Relaxed point defects in Zn3BeTe4 (P-43m)

Each is one defect in a periodic cell, named by the atoms that it adds and removes. Nearby atoms may have rearranged, and its site needn't be the most stable one. Unless it was free, the lattice is the bulk crystal's, which may come from another functional.

Be in place of one Te atom (Be7Te23Zn18, charge -4), loosely relaxed in r2SCAN+rVV10:
48
Lattice="-5.9722 -5.9722 5.9722 -5.9722 5.9722 5.9722 -5.9722 0 -11.9444" pbc="T T T"
Zn -8.903 0.021 -8.887
Te -7.316 1.507 -7.44
Te -10.492 4.511 -7.409
Te -10.448 -1.391 -7.343
Be -6.018 -0.025 -6.01
Zn -8.874 2.967 -5.958
Zn -9.32 -3.304 -5.399
Be -10.741 -4.775 -4.794
Te -4.546 1.443 -4.581
Te -13.292 -1.417 -4.484
Te -7.433 -1.423 -4.546
Te -10.501 1.461 -4.524
Te -13.376 4.523 -4.526
Zn -11.35 -3.341 -3.342
Zn -6.034 -2.95 -2.96
Zn -8.965 -0.019 -2.958
Zn -2.985 0.074 -3
Zn -14.84 0 -2.938
Zn -11.954 2.953 -2.903
Te -10.553 -1.421 -1.431
Te -4.528 -1.414 -1.424
Te -7.397 1.476 -1.42
Te -10.482 4.586 -1.449
Te -13.42 1.498 -1.33
Zn -8.949 -2.939 -0.045
Be -17.875 -0.016 0.024
Be -11.993 -0.02 -0.004
Be -5.959 0.036 -0.007
Zn -9.043 3.012 -0.001
Te -7.387 -1.398 1.449
Te -4.488 1.427 1.399
Te -7.41 4.528 1.443
Te -13.422 -1.365 1.502
Te -10.541 1.434 1.473
Zn -15.319 0.543 2.657
Zn -11.944 -2.937 2.923
Zn -8.955 0.03 3.013
Zn -5.891 2.981 2.967
Zn -5.927 -2.915 3.079
Te -7.393 -4.547 4.544
Te -13.399 1.41 4.539
Te -7.403 1.48 4.543
Te -10.5 -1.419 4.572
Zn -8.86 -2.924 6.014
Be -11.967 0.04 5.993
Be -5.97 0.011 5.971
Zn -8.981 2.986 6.055
Te -10.54 1.421 7.467

Be in place of one Te atom (Be7Te23Zn18, charge +1, atomic moments summing to 0.5 μB), loosely relaxed in r2SCAN+rVV10:
48
Lattice="-5.9722 -5.9722 5.9722 -5.9722 5.9722 5.9722 -5.9722 0 -11.9444" pbc="T T T"
Zn -9.016 -0.119 -8.857
Te -7.374 1.458 -7.524
Te -10.445 -1.657 -7.207
Be -5.94 0.063 -6.165
Be -11.935 -0.104 -5.963
Zn -8.958 2.947 -6.009
Zn -9.088 -3.549 -5.6
Te -10.529 1.409 -4.562
Te -4.65 1.43 -4.565
Te -13.273 -1.563 -4.492
Te -7.548 -1.515 -4.502
Be -9.111 -3.243 -3.273
Zn -11.564 -3.092 -3.041
Zn -5.95 -2.926 -2.956
Zn -14.878 -0.057 -3.034
Zn -3.076 -0.006 -3.037
Zn -11.925 2.989 -2.988
Zn -6.04 3.03 -2.98
Zn -8.987 0.063 -2.939
Te -10.474 4.731 -1.679
Te -7.556 -4.465 -1.538
Te -4.55 -1.416 -1.398
Te -13.41 1.431 -1.434
Te -7.413 1.458 -1.412
Te -10.519 -1.335 -1.323
Zn -9.04 3.087 -0.139
Be -6 0.001 0.028
Be -12.013 0.071 0.042
Zn -8.994 -2.946 0.081
Te -13.449 -1.385 1.398
Te -10.537 1.518 1.403
Te -7.473 4.533 1.4
Te -7.39 -1.445 1.478
Te -4.551 1.369 1.485
Zn -15.109 0.433 2.368
Zn -5.929 -2.994 3.027
Zn -8.984 0.034 2.955
Zn -6.034 2.94 2.953
Te -7.481 -4.538 4.503
Te -10.517 -1.433 4.532
Te -4.562 4.521 4.503
Te -7.4 1.372 4.554
Be -6.386 5.6 5.604
Zn -9.005 2.902 5.946
Zn -8.985 -3.001 6.043
Be -11.945 -0.089 5.997
Te -10.554 1.378 7.397
Te -7.474 4.479 7.407

Be in place of one Te atom (Be7Te23Zn18, charge -1, atomic moments summing to 0.5 μB), loosely relaxed in r2SCAN+rVV10:
48
Lattice="-5.9722 -5.9722 5.9722 -5.9722 5.9722 5.9722 -5.9722 0 -11.9444" pbc="T T T"
Zn -9.022 -0.157 -8.767
Te -7.479 1.438 -7.376
Te -10.456 -1.694 -7.103
Be -5.953 0.012 -6.064
Zn -8.994 3.043 -5.959
Be -11.943 -0.085 -5.895
Zn -8.769 -3.478 -5.466
Be -10.733 -4.54 -4.757
Te -7.324 -1.439 -4.571
Te -4.563 1.462 -4.571
Te -13.406 -1.467 -4.458
Te -10.5 1.425 -4.52
Zn -11.933 -3.406 -3.261
Zn -8.935 -0.063 -2.993
Zn -3.012 0.03 -3.015
Zn -11.875 3.058 -2.969
Zn -14.938 0.002 -2.926
Te -10.411 4.799 -1.668
Te -10.535 -1.554 -1.561
Te -4.498 -1.411 -1.396
Te -13.294 1.442 -1.443
Te -7.411 1.439 -1.441
Be -11.864 -0.067 -0.109
Zn -8.996 3.125 -0.148
Zn -8.955 -2.947 -0.037
Be -5.97 0.022 0.028
Be -0.135 0.092 0.08
Te -10.476 1.471 1.341
Te -13.367 -1.352 1.389
Te -7.412 4.545 1.423
Te -7.378 -1.438 1.454
Te -1.486 -1.432 1.482
Te -4.534 1.374 1.531
Zn -14.827 0.662 2.449
Zn -11.982 -2.95 2.965
Zn -8.96 0.031 2.953
Zn -11.862 3.024 2.986
Zn -5.975 2.989 3.024
Zn -5.949 -2.973 3.072
Te -7.478 -4.515 4.543
Te -10.521 -1.417 4.539
Te -13.342 1.484 4.508
Te -7.384 1.383 4.577
Te -4.619 4.614 4.608
Zn -8.994 -2.978 6.033
Be -11.964 0.007 5.959
Zn -8.952 2.947 6.011
Te -10.542 1.424 7.433

Be in place of one Te atom (Be7Te23Zn18, charge -3, atomic moments summing to 0.5 μB), loosely relaxed in r2SCAN+rVV10:
48
Lattice="-5.9722 -5.9722 5.9722 -5.9722 5.9722 5.9722 -5.9722 0 -11.9444" pbc="T T T"
Zn -8.959 -0.056 -8.897
Te -7.432 1.441 -7.368
Te -10.42 -1.516 -7.293
Be -11.93 -5.894 -5.98
Be -11.92 -0.069 -5.959
Be -6.019 -0.049 -5.998
Zn -8.929 3.036 -5.943
Zn -9.04 -3.537 -5.567
Be -10.808 -4.592 -4.819
Te -7.414 -1.487 -4.563
Te -4.581 1.446 -4.572
Te -13.261 -1.526 -4.477
Te -10.504 1.441 -4.538
Zn -9.31 -5.094 -3.318
Zn -11.533 -3.513 -3.061
Zn -5.984 -2.964 -2.96
Zn -14.842 -0.057 -3.002
Zn -8.964 -0.06 -2.999
Zn -3.009 0.039 -3.028
Zn -11.901 3.032 -2.961
Te -13.322 1.438 -1.452
Te -7.409 1.451 -1.458
Te -10.46 4.676 -1.516
Te -10.527 -1.474 -1.432
Te -4.522 -1.417 -1.425
Zn -9.031 3.041 -0.074
Zn -8.932 -2.95 0.009
Be -11.954 -0.046 -0.022
Be -5.964 0.034 -0.011
Te -1.422 -1.419 1.416
Te -10.512 1.442 1.426
Te -4.505 1.423 1.421
Te -7.415 4.519 1.424
Te -7.36 -1.409 1.46
Te -13.467 -1.292 1.489
Zn -11.998 -2.912 2.909
Zn -8.949 0.028 2.996
Zn -5.929 2.974 2.99
Zn -5.904 -2.956 3.055
Te -7.431 -4.544 4.486
Te -10.507 -1.429 4.546
Te -13.381 1.441 4.55
Te -7.386 1.429 4.569
Zn -8.885 -2.95 5.986
Be -11.96 0.006 5.975
Zn -8.957 2.987 6.031
Te -10.511 1.401 7.426
Te -10.522 -1.421 10.501

One interstitial Zn atom (Be12Te48Zn37, charge +2), relaxed in r2SCAN+rVV10:
97
Lattice="5.9722 11.9444 5.9722 5.9722 5.9722 -11.9444 -5.9722 11.9444 -5.9722" pbc="T T T"
Te 1.384 19.411 -16.447
Zn -0.019 14.953 -14.923
Zn 2.997 17.936 -14.823
Te 1.419 16.489 -13.361
Te 4.524 13.352 -13.327
Te 4.536 25.329 -13.339
Zn 2.969 8.976 -11.937
Be 5.993 11.948 -11.913
Zn 2.995 14.958 -11.93
Be 0.019 17.941 -11.932
Be 5.976 17.921 -11.917
Zn 2.996 20.914 -11.919
Te 4.533 10.533 -10.515
Te 1.439 13.369 -10.528
Te -1.455 16.529 -10.537
Te 4.544 16.501 -10.504
Te 1.433 19.364 -10.51
Te 4.549 22.479 -10.503
Te 7.384 25.327 -10.492
Zn 0.128 15.079 -9.095
Zn 2.964 6.006 -8.963
Zn 0.008 8.976 -8.963
Zn 8.959 11.98 -8.955
Zn 5.979 14.947 -8.953
Zn 2.996 17.945 -8.958
Zn 0.011 20.919 -8.95
Zn 5.977 20.917 -8.955
Zn 2.988 23.908 -8.959
Zn 3.005 11.984 -8.94
Zn 8.94 17.94 -8.95
Zn 5.86 9.107 -8.806
Te 4.538 7.398 -7.39
Te 1.453 10.524 -7.413
Te 7.438 10.556 -7.37
Te -1.371 13.432 -7.435
Te 4.566 13.389 -7.393
Te 1.451 16.503 -7.39
Te 7.398 16.507 -7.405
Te 4.554 19.359 -7.403
Te 10.501 19.378 -7.405
Te 1.435 22.48 -7.405
Te 7.407 22.48 -7.406
Te 4.548 25.333 -7.403
Zn 2.991 3.007 -5.999
Zn 3.008 8.99 -5.964
Zn -2.985 11.927 -5.972
Be 0.103 11.95 -5.958
Zn 3.014 14.939 -5.971
Zn 8.934 14.96 -5.966
Zn -2.977 15.054 -5.969
Be 0.001 17.921 -5.988
Be 5.969 17.926 -5.97
Be 11.852 17.929 -5.976
Zn 2.998 20.928 -6.005
Be 5.971 23.9 -5.989
Be 5.982 11.967 -5.948
Te 1.449 7.407 -4.568
Te 1.466 19.334 -4.583
Te 4.551 22.466 -4.553
Te -1.362 10.478 -4.483
Te 4.557 10.528 -4.534
Te 1.453 13.398 -4.533
Te 7.406 13.397 -4.532
Te -1.41 16.519 -4.516
Te 4.549 16.502 -4.536
Te 10.494 16.504 -4.532
Te 7.387 19.366 -4.545
Zn -0.138 20.752 -3.142
Zn 2.979 23.916 -3.094
Zn -0.012 3.01 -2.988
Zn -2.982 5.982 -2.986
Zn 2.998 6.009 -2.974
Zn 3.011 11.962 -2.986
Zn 5.975 14.945 -2.98
Zn 0.018 14.95 -2.975
Zn 2.994 17.922 -2.983
Zn 0.146 8.809 -2.828
Te 1.37 22.428 -1.487
Te 1.423 4.574 -1.449
Te 4.553 7.42 -1.426
Te 1.449 10.545 -1.417
Te -1.406 13.403 -1.405
Te 4.55 13.393 -1.423
Te 1.443 16.506 -1.428
Te 7.4 16.513 -1.433
Te 4.565 19.351 -1.442
Zn 2.995 8.964 0.004
Be 5.983 11.954 -0.015
Zn 2.99 14.94 0.001
Be 0.01 17.908 0.005
Be 5.969 17.909 0.008
Zn 2.989 20.81 0.003
Te 1.435 7.424 1.435
Te 4.531 10.552 1.425
Te 1.431 13.396 1.429
Te 7.387 13.418 1.408
Te 4.536 16.502 1.432

Te in place of one Zn atom (Be12Te49Zn35, charge +2), relaxed in r2SCAN+rVV10:
96
Lattice="5.9722 11.9444 5.9722 5.9722 5.9722 -11.9444 -5.9722 11.9444 -5.9722" pbc="T T T"
Te 1.427 16.484 -13.376
Zn 3 14.946 -11.934
Be 0.059 17.843 -11.862
Zn 3.063 20.842 -11.86
Te 4.383 10.701 -10.693
Te 1.416 13.395 -10.536
Te -1.436 16.463 -10.486
Te 4.543 16.499 -10.514
Te 1.427 19.347 -10.494
Te 4.561 22.479 -10.496
Te 5.974 8.948 -8.951
Zn 5.974 14.954 -8.957
Zn 5.974 20.881 -8.959
Zn 5.973 26.862 -8.957
Zn 2.923 12.034 -8.897
Zn 0.022 14.932 -8.939
Zn 3.003 17.916 -8.941
Zn 0.004 20.91 -8.934
Zn 2.988 23.899 -8.943
Te 1.417 10.519 -7.415
Te -1.412 13.361 -7.413
Te 4.555 13.393 -7.394
Te 1.437 16.492 -7.404
Te 7.406 16.495 -7.404
Te 4.549 19.351 -7.394
Te 1.439 22.466 -7.403
Te 7.391 22.474 -7.424
Te 4.546 25.328 -7.393
Te 4.363 7.226 -7.199
Te 7.574 10.703 -7.229
Zn -2.907 15.013 -6.057
Zn 8.894 20.84 -6.054
Be 0.012 11.951 -5.961
Zn 2.986 14.949 -5.963
Zn 8.948 14.938 -5.982
Be 0.014 17.918 -5.979
Be 5.965 17.907 -5.979
Zn 2.99 20.909 -5.974
Be 5.964 23.885 -5.975
Zn 2.918 9.046 -5.883
Be 5.922 12.014 -5.896
Te -4.359 13.2 -4.739
Te -1.408 10.501 -4.552
Te 1.437 19.342 -4.558
Te 1.412 7.399 -4.532
Te 4.548 10.529 -4.517
Te 1.438 13.379 -4.55
Te 7.403 13.401 -4.52
Te -1.41 16.489 -4.534
Te 4.542 16.497 -4.54
Te 10.521 16.483 -4.543
Te 7.382 19.356 -4.544
Te 4.541 22.47 -4.548
Zn -2.983 5.987 -2.996
Zn 3.003 5.999 -2.984
Zn 0.018 8.977 -2.977
Zn 2.978 11.967 -2.97
Zn 0.032 14.937 -2.983
Zn 5.936 14.942 -2.972
Zn 2.988 17.928 -2.988
Zn 8.883 17.851 -3.048
Zn -2.899 18.014 -3.045
Zn 0.001 20.892 -3.028
Zn 5.941 20.903 -2.99
Zn 2.987 23.906 -3.008
Zn -2.905 11.882 -2.917
Te 1.43 4.554 -1.452
Te 1.439 22.443 -1.467
Te -1.427 7.419 -1.435
Te 4.55 7.403 -1.422
Te 1.436 10.519 -1.426
Te -1.399 13.383 -1.425
Te 4.544 13.373 -1.419
Te 1.442 16.495 -1.431
Te 7.381 16.478 -1.42
Te 4.546 19.344 -1.427
Te -1.397 19.374 -1.407
Be 0.068 6.042 -0.064
Zn 3.007 8.976 -0.006
Be 0.018 11.936 0.012
Be 5.977 11.939 -0.004
Zn 2.99 14.937 -0.002
Zn 8.955 14.926 -0.001
Be 0.023 17.911 0.002
Be 5.958 17.916 0.003
Zn 2.99 20.902 -0.008
Te 1.432 7.426 1.427
Te 4.546 10.526 1.431
Te 1.431 13.384 1.422
Te 7.396 13.377 1.421
Te 4.535 16.496 1.432
Te 1.433 19.361 1.422
Zn 2.972 11.939 2.968
Zn 5.973 14.934 2.964
Te 4.551 13.369 4.522
Be 5.923 11.871 5.894

Te in place of one Be atom (Be11Te49Zn36, charge +2), relaxed in r2SCAN+rVV10:
96
Lattice="5.9722 11.9444 5.9722 5.9722 5.9722 -11.9444 -5.9722 11.9444 -5.9722" pbc="T T T"
Zn 0.074 14.831 -14.821
Te 4.547 13.371 -13.367
Te 1.438 16.478 -13.351
Zn 2.884 9.058 -11.875
Be 0.014 11.945 -11.941
Be 5.97 11.942 -11.944
Zn 3.003 14.913 -11.922
Be 0.003 17.91 -11.923
Zn 2.981 20.905 -11.929
Te 5.97 29.843 -11.944
Te 4.532 10.53 -10.508
Te 1.427 13.371 -10.519
Te -1.431 16.488 -10.509
Te 4.538 16.49 -10.515
Te 1.425 19.349 -10.518
Te 4.538 22.469 -10.514
Zn -2.873 12.037 -9.061
Zn 0.007 8.976 -8.952
Zn 0.017 14.939 -8.972
Zn 5.943 14.902 -8.979
Zn 2.987 17.925 -8.965
Zn 5.955 20.897 -8.966
Zn 2.983 23.886 -8.956
Zn 2.878 6.057 -8.853
Zn 5.892 9.059 -8.851
Zn 2.977 11.967 -8.948
Te 4.541 7.401 -7.377
Te 1.435 10.518 -7.405
Te 7.413 10.553 -7.366
Te -1.4 13.378 -7.399
Te 4.537 13.37 -7.394
Te 1.44 16.483 -7.422
Te 7.373 16.475 -7.42
Te 4.546 19.344 -7.41
Te 1.425 22.459 -7.41
Te 7.375 22.49 -7.435
Te 4.522 25.287 -7.361
Zn -2.88 15.036 -6.05
Zn 2.994 3.004 -5.968
Be 0.006 5.973 -5.96
Zn 2.974 8.967 -5.958
Be 0.023 11.938 -5.965
Be 5.934 11.934 -5.953
Zn 8.841 14.823 -6.049
Zn 2.984 14.934 -5.977
Be 0.021 17.908 -6.012
Be 5.951 17.906 -5.981
Zn 2.994 20.913 -6.001
Zn -2.874 8.864 -5.906
Te 1.46 19.316 -4.597
Te 7.378 19.346 -4.552
Te 4.573 22.444 -4.576
Te 1.427 7.398 -4.547
Te -1.404 10.505 -4.533
Te 4.525 10.509 -4.533
Te 7.353 13.344 -4.518
Te 1.432 13.377 -4.548
Te -1.391 16.527 -4.531
Te 4.537 16.486 -4.548
Te -4.288 13.634 -4.288
Te 10.231 16.219 -4.268
Zn 0.074 3.084 -3.088
Zn -0.069 20.792 -3.108
Zn -2.978 5.992 -2.978
Zn 2.997 5.994 -2.995
Zn 0.023 8.936 -2.967
Zn 5.969 8.96 -2.991
Zn 2.982 11.951 -2.984
Zn 0.017 14.931 -2.994
Zn 5.945 14.934 -2.983
Zn 2.99 17.914 -2.991
Zn -2.881 11.864 -2.881
Te 1.706 22.196 -1.718
Te 4.586 19.315 -1.452
Te 1.436 4.56 -1.44
Te 4.552 7.398 -1.437
Te 1.43 10.516 -1.436
Te -1.398 13.399 -1.399
Te 4.538 13.37 -1.426
Te 1.431 16.496 -1.438
Te 7.365 16.468 -1.401
Te -1.429 19.337 -1.434
Zn 2.968 8.931 -0.029
Be -0.001 11.918 -0.003
Be 5.967 11.932 -0.02
Zn 2.988 14.934 -0.018
Be -0.001 17.897 -0.002
Te 1.422 7.396 1.42
Te 4.529 10.502 1.402
Te 1.396 13.394 1.388
Te 7.398 13.373 1.405
Te 4.516 16.519 1.406
Te 1.427 19.342 1.421
Zn 2.882 11.863 2.88
Zn 2.974 5.979 2.974
Te 4.285 13.63 4.284

One interstitial Be atom (Be13Te48Zn36, charge +2), relaxed in r2SCAN+rVV10:
97
Lattice="5.9722 11.9444 5.9722 5.9722 5.9722 -11.9444 -5.9722 11.9444 -5.9722" pbc="T T T"
Zn 2.993 17.919 -14.803
Te 1.414 16.466 -13.356
Te 4.517 13.356 -13.341
Te 4.565 19.365 -13.347
Te 4.55 25.333 -13.346
Be 5.988 11.945 -11.925
Zn 2.983 14.936 -11.916
Be 0.015 17.92 -11.929
Be 5.974 17.911 -11.917
Zn 2.992 20.903 -11.916
Te 4.548 10.509 -10.522
Te 1.424 13.352 -10.509
Te -1.462 16.513 -10.526
Te 4.537 16.489 -10.505
Te 1.429 19.348 -10.511
Te 4.547 22.468 -10.504
Te 7.379 25.308 -10.499
Zn 0.078 15.031 -9.057
Zn 2.971 5.991 -8.962
Zn 0.01 8.961 -8.965
Zn 5.974 14.937 -8.955
Zn 2.988 17.929 -8.956
Zn 0.009 20.909 -8.955
Zn 5.973 20.905 -8.955
Zn 2.987 23.901 -8.959
Zn 5.952 26.879 -8.956
Zn 3.008 11.953 -8.946
Zn 8.938 17.931 -8.948
Zn 5.908 9.06 -8.85
Te 4.557 7.385 -7.404
Te 1.452 10.506 -7.415
Te 7.443 10.539 -7.386
Te -1.441 13.361 -7.374
Te 4.562 13.372 -7.4
Te 1.433 16.483 -7.391
Te 7.396 16.495 -7.406
Te 4.548 19.345 -7.405
Te 10.504 19.36 -7.404
Te 1.434 22.469 -7.409
Te 7.406 22.465 -7.404
Te 4.546 25.321 -7.401
Zn 3.018 8.968 -5.977
Be -2.982 11.929 -5.973
Be 0.098 11.936 -5.964
Be 5.98 11.949 -5.96
Zn 3.011 14.925 -5.977
Zn 8.935 14.945 -5.97
Zn -2.982 15.063 -5.969
Be -0.001 17.918 -5.984
Be 5.967 17.913 -5.972
Be 11.856 17.914 -5.972
Zn 2.995 20.915 -6.006
Zn 8.945 20.905 -5.967
Be 5.972 23.886 -5.988
Te 1.437 7.41 -4.571
Te -1.443 10.533 -4.555
Te -4.519 13.362 -4.563
Te 1.461 19.336 -4.573
Te 4.554 22.449 -4.558
Te 4.555 10.516 -4.541
Te 1.448 13.385 -4.538
Te 7.404 13.382 -4.54
Te -1.411 16.515 -4.516
Te 4.545 16.489 -4.542
Te 10.494 16.488 -4.534
Te 7.391 19.351 -4.547
Zn -0.104 20.787 -3.111
Zn 2.986 23.907 -3.107
Zn 2.988 6.006 -2.975
Zn 3.012 11.953 -2.992
Zn 0.012 14.934 -2.982
Zn 5.975 14.936 -2.987
Zn 2.991 17.91 -2.989
Zn 0.108 8.841 -2.862
Te 1.414 4.564 -1.455
Te 4.55 7.414 -1.427
Te 1.439 10.539 -1.427
Te 4.55 13.381 -1.428
Te 1.439 16.489 -1.435
Te 7.401 16.5 -1.436
Te 4.565 19.332 -1.447
Te 1.451 22.485 -1.415
Zn 2.993 8.961 0.002
Be 5.98 11.941 -0.019
Zn 2.99 14.93 -0.003
Zn 8.962 14.941 -0.026
Be 0.006 17.893 -0.002
Be 5.97 17.897 0.006
Zn 2.989 20.785 0
Te 1.432 7.416 1.428
Te 4.537 10.545 1.431
Te 1.43 13.385 1.429
Te 7.386 13.405 1.403
Te 4.535 16.489 1.431
Zn 2.99 6.01 2.987
Zn 5.957 14.935 2.981
Zn 2.985 17.913 2.985

Te in place of one Be atom (Be11Te49Zn36, charge +3, atomic moments summing to 0.7 μB), relaxed in r2SCAN+rVV10:
96
Lattice="5.9722 11.9444 5.9722 5.9722 5.9722 -11.9444 -5.9722 11.9444 -5.9722" pbc="T T T"
Zn 0.068 14.835 -14.817
Te 1.438 16.482 -13.349
Zn 2.881 9.058 -11.869
Be 0.017 11.952 -11.939
Zn 3.003 14.925 -11.928
Be 0.004 17.919 -11.919
Zn 2.981 20.912 -11.927
Te 4.534 10.534 -10.509
Te 1.434 13.372 -10.521
Te -1.429 16.49 -10.508
Te 4.543 16.484 -10.517
Te 1.43 19.348 -10.511
Te 4.541 22.465 -10.514
Zn -2.87 12.035 -9.064
Zn 0.024 14.946 -8.974
Zn 5.944 14.908 -8.978
Zn 2.99 17.924 -8.967
Zn 5.957 20.908 -8.96
Zn 2.984 23.884 -8.956
Zn 0.008 8.979 -8.95
Zn 2.98 11.97 -8.949
Zn 2.877 6.056 -8.848
Zn 5.893 9.066 -8.846
Te 4.54 7.403 -7.371
Te 1.438 10.518 -7.402
Te 7.417 10.557 -7.362
Te -1.392 13.379 -7.406
Te 4.536 13.368 -7.394
Te 1.445 16.481 -7.421
Te 7.368 16.467 -7.418
Te 4.544 19.338 -7.415
Te 1.425 22.455 -7.41
Te 7.379 22.49 -7.433
Te 4.522 25.281 -7.362
Zn -2.872 15.042 -6.057
Zn 2.996 3.007 -5.966
Be 0.006 5.981 -5.957
Zn 2.975 8.972 -5.953
Be 0.028 11.947 -5.968
Be 5.931 11.94 -5.951
Zn 8.832 14.815 -6.043
Zn 2.988 14.94 -5.978
Be 0.023 17.914 -6.014
Be 5.95 17.909 -5.982
Zn 2.995 20.914 -6.003
Zn -2.871 8.865 -5.907
Te 1.465 19.308 -4.599
Te 4.577 22.44 -4.581
Te 1.427 7.4 -4.543
Te -1.4 10.507 -4.535
Te 4.525 10.507 -4.529
Te 7.348 13.336 -4.51
Te 1.438 13.376 -4.545
Te -1.388 16.528 -4.53
Te 4.537 16.483 -4.547
Te 7.373 19.341 -4.547
Te -4.277 13.645 -4.283
Te 10.222 16.212 -4.264
Zn 0.076 3.084 -3.091
Zn -0.065 20.789 -3.114
Zn -2.979 5.998 -2.98
Zn 2.997 5.999 -2.994
Zn 0.022 8.949 -2.971
Zn 5.969 8.966 -2.987
Zn 2.98 11.952 -2.983
Zn 0.019 14.939 -2.995
Zn 5.944 14.941 -2.978
Zn 2.989 17.912 -2.989
Zn -2.877 11.869 -2.881
Te 1.712 22.189 -1.724
Te 4.585 19.31 -1.454
Te 1.437 4.564 -1.442
Te -1.425 7.402 -1.426
Te 4.554 7.397 -1.438
Te 1.429 10.512 -1.433
Te -1.395 13.4 -1.398
Te 4.532 13.365 -1.427
Te 1.43 16.491 -1.435
Te 7.362 16.467 -1.395
Te -1.426 19.337 -1.431
Be 0 5.981 -0.001
Zn 2.967 8.935 -0.03
Be 0.001 11.929 -0.002
Be 5.965 11.936 -0.021
Zn 2.989 14.94 -0.017
Be 0.001 17.904 -0.001
Te 0.001 23.868 0.002
Te 1.426 7.394 1.425
Te 4.528 10.494 1.395
Te 1.395 13.395 1.391
Te 7.401 13.369 1.401
Te 4.514 16.519 1.407
Te 1.426 19.343 1.423
Zn 2.874 11.855 2.873
Zn 2.983 5.987 2.981
Te 4.275 13.628 4.275

Te in place of one Zn atom (Be12Te49Zn35, charge +3, atomic moments summing to 0.7 μB), relaxed in r2SCAN+rVV10:
96
Lattice="5.9722 11.9444 5.9722 5.9722 5.9722 -11.9444 -5.9722 11.9444 -5.9722" pbc="T T T"
Te 1.423 16.476 -13.368
Zn 2.998 14.944 -11.935
Be 0.048 17.845 -11.86
Zn 3.058 20.84 -11.865
Te 4.377 10.694 -10.687
Te 1.423 13.382 -10.537
Te -1.441 16.456 -10.485
Te 4.541 16.492 -10.51
Te 1.427 19.339 -10.492
Te 4.556 22.472 -10.494
Te 5.97 8.934 -8.952
Zn 5.973 14.95 -8.956
Zn 5.965 20.882 -8.962
Zn 5.974 26.862 -8.954
Zn 2.919 12.032 -8.885
Zn 0.017 14.925 -8.948
Zn 2.997 17.92 -8.945
Zn 2.984 23.897 -8.941
Te 1.405 10.513 -7.408
Te -1.416 13.354 -7.42
Te 4.546 13.395 -7.386
Te 1.434 16.481 -7.409
Te 7.403 16.483 -7.402
Te 4.544 19.339 -7.394
Te 1.433 22.455 -7.401
Te 7.386 22.461 -7.426
Te 4.545 25.315 -7.397
Te 4.351 7.219 -7.196
Te 7.571 10.7 -7.232
Zn -2.913 15.006 -6.067
Zn 8.894 20.836 -6.053
Be 0.005 11.952 -5.961
Zn 8.953 14.94 -5.974
Zn 2.981 14.95 -5.959
Be 0.016 17.92 -5.984
Be 5.964 17.902 -5.977
Zn 2.99 20.911 -5.974
Be 5.964 23.882 -5.972
Zn 2.984 26.867 -5.968
Zn 2.908 9.035 -5.884
Be 5.917 12.012 -5.894
Te -4.355 13.193 -4.745
Te -1.416 10.492 -4.554
Te 1.44 19.336 -4.554
Te 1.408 7.39 -4.529
Te 4.539 10.524 -4.513
Te 1.431 13.374 -4.545
Te 7.407 13.394 -4.517
Te -1.409 16.487 -4.546
Te 4.539 16.486 -4.532
Te 10.522 16.473 -4.542
Te 7.385 19.338 -4.543
Te 4.542 22.454 -4.544
Zn -2.906 18.015 -3.056
Zn -2.984 5.978 -2.994
Zn 2.994 5.993 -2.983
Zn 0.007 8.971 -2.981
Zn 5.969 8.962 -2.963
Zn 2.974 11.966 -2.97
Zn 0.019 14.934 -2.987
Zn 5.939 14.937 -2.967
Zn 8.888 17.841 -3.039
Zn 2.988 17.927 -2.984
Zn -0.001 20.886 -3.026
Zn 5.949 20.895 -2.991
Zn 2.986 23.892 -3.001
Zn -2.919 11.873 -2.926
Te 1.421 4.548 -1.46
Te 1.438 22.426 -1.464
Te -1.438 7.412 -1.439
Te 4.544 7.398 -1.424
Te 1.426 10.515 -1.43
Te -1.409 13.37 -1.43
Te 4.537 13.366 -1.415
Te 1.435 16.483 -1.434
Te 7.381 16.464 -1.412
Te 4.541 19.337 -1.426
Te -1.406 19.362 -1.409
Be 0.058 6.037 -0.064
Zn 2.998 8.978 -0.01
Be 0.011 11.938 0.012
Be 5.973 11.941 0.001
Zn 2.986 14.939 0.001
Be 0.021 17.912 0
Be 5.956 17.914 0.004
Zn 2.989 20.896 -0.005
Te 1.429 7.425 1.417
Te 4.544 10.512 1.426
Te 1.43 13.373 1.426
Te 7.402 13.365 1.424
Te 4.537 16.482 1.432
Te 1.433 19.345 1.43
Zn 2.971 11.932 2.969
Zn 5.966 14.921 2.965
Te 4.543 13.353 4.518
Be 5.929 11.866 5.894
